Relaxed crystal structures

In2Se3 (R-3m), relaxed in rev-vdW-DF2:
{"group": "R-3m", "cell": {"a": 3.999, "c": 27.588}, "sites": [["In", "6c", 0, 0, 0.4007], ["Se", "6c", 0, 0, 0.2168], ["Se", "3a", 0, 0, 0]]}

As2Se3 (R-3m), relaxed in rev-vdW-DF2:
{"group": "R-3m", "cell": {"a": 3.805, "c": 27.754}, "sites": [["As", "6c", 0, 0, 0.3967], ["Se", "6c", 0, 0, 0.2169], ["Se", "3a", 0, 0, 0]]}

Sn2TeI2 (R-3m), relaxed in rev-vdW-DF2:
{"group": "R-3m", "cell": {"a": 4.499, "c": 32.064}, "sites": [["Sn", "6c", 0, 0, 0.3912], ["I", "6c", 0, 0, 0.217], ["Te", "3a", 0, 0, 0]]}

Sn2TeBr2 (R-3m), relaxed in rev-vdW-DF2:
{"group": "R-3m", "cell": {"a": 4.413, "c": 29.787}, "sites": [["Sn", "6c", 0, 0, 0.3977], ["Br", "6c", 0, 0, 0.2147], ["Te", "3a", 0, 0, 0]]}

Sn2SeI2 (R-3m), relaxed in rev-vdW-DF2:
{"group": "R-3m", "cell": {"a": 4.378, "c": 31.614}, "sites": [["Sn", "6c", 0, 0, 0.3866], ["I", "6c", 0, 0, 0.2185], ["Se", "3a", 0, 0, 0]]}

Ge2TeI2 (R-3m), relaxed in rev-vdW-DF2:
{"group": "R-3m", "cell": {"a": 4.239, "c": 31.056}, "sites": [["Ge", "6c", 0, 0, 0.3889], ["I", "6c", 0, 0, 0.2204], ["Te", "3a", 0, 0, 0]]}

Sn2SI2 (R-3m), relaxed in rev-vdW-DF2:
{"group": "R-3m", "cell": {"a": 4.306, "c": 31.294}, "sites": [["Sn", "6c", 0, 0, 0.3839], ["I", "6c", 0, 0, 0.2194], ["S", "3a", 0, 0, 0]]}
